Relaxed structures: P63/mmc Zr2InN(0001) on Fm-3m Ir(111)

3 cells of Zr2InN(0001) on 4 of Ir(111), with [01-10] along [10-1]; the film is strained by −4.8% and −4.8% in the plane and +3.2% along its normal. The learned potential PET-MAD placed the film on the substrate, for up to three pairs of terminations. DFT then relaxed up to 6 Å on each side of the interface, with the rest of the substrate held and the rest of the film rigid, and the same atoms of each slab alone.

The interface (6 In, 24 Ir, 6 N and 12 Zr atoms), relaxed in r2SCAN+rVV10:
48
Lattice="5.4201 0 0 -2.71 4.694 0 0 0 40.32" pbc="T T F"
Ir 1.359 0.781 7.045
Ir 4.069 0.781 7.045
Ir 0.004 3.128 7.045
Ir 2.714 3.128 7.045
Ir 0.003 1.563 9.209
Ir 2.713 1.563 9.209
Ir -1.352 3.91 9.209
Ir 1.358 3.91 9.209
Ir 0 0 11.411
Ir 2.71 0 11.411
Ir -1.355 2.347 11.411
Ir 1.355 2.347 11.411
Ir 1.35 0.774 13.626
Ir 4.058 0.779 13.631
Ir -0.01 3.12 13.63
Ir 2.697 3.125 13.628
Ir 0.025 1.544 15.824
Ir 2.696 1.554 15.834
Ir -1.385 3.866 15.832
Ir 1.323 3.925 15.831
Ir 2.579 0.011 18.064
Ir 4.09 2.249 18.057
Ir 1.375 2.398 18.105
Ir 2.675 4.659 18.106
Zr 0.794 1.405 20.427
Zr 3.492 3.038 20.428
Zr 0.863 4.547 20.428
N 2.621 1.426 21.712
N -0.095 2.994 21.724
N 2.619 4.561 21.812
Zr 4.416 1.436 23.07
Zr 1.708 2.978 23.07
Zr -0.983 4.555 23.069
In 0.811 1.425 25.609
In 3.521 2.99 25.609
In 0.811 4.555 25.609
Zr 4.421 1.428 28.137
Zr 1.712 2.993 28.137
Zr -0.999 4.558 28.137
N 2.615 1.427 29.453
N -0.095 2.992 29.453
N 2.615 4.557 29.453
Zr 0.807 1.429 30.743
Zr 3.517 2.994 30.743
Zr 0.807 4.559 30.743
In 4.428 1.414 33.317
In 1.718 2.979 33.317
In -0.992 4.543 33.317

The strained slab of P63/mmc Zr2InN(0001) alone (6 In, 6 N and 12 Zr atoms), relaxed in r2SCAN+rVV10:
24
Lattice="5.4201 0 0 -2.71 4.694 0 0 0 25.92" pbc="T T F"
Zr 0.765 1.316 6.528
Zr 3.475 2.881 6.528
Zr 0.765 4.445 6.528
N 2.571 1.315 7.824
N -0.139 2.88 7.824
N 2.571 4.445 7.824
Zr 4.379 1.318 9.119
Zr 1.669 2.883 9.119
Zr -1.041 4.448 9.119
In 0.766 1.319 11.658
In 3.476 2.883 11.658
In 0.766 4.448 11.658
Zr 4.377 1.322 14.186
Zr 1.667 2.886 14.186
Zr -1.044 4.451 14.186
N 2.57 1.321 15.502
N -0.14 2.885 15.502
N 2.57 4.45 15.502
Zr 0.762 1.323 16.792
Zr 3.472 2.887 16.792
Zr 0.762 4.452 16.792
In 4.384 1.308 19.366
In 1.674 2.872 19.366
In -1.036 4.437 19.366
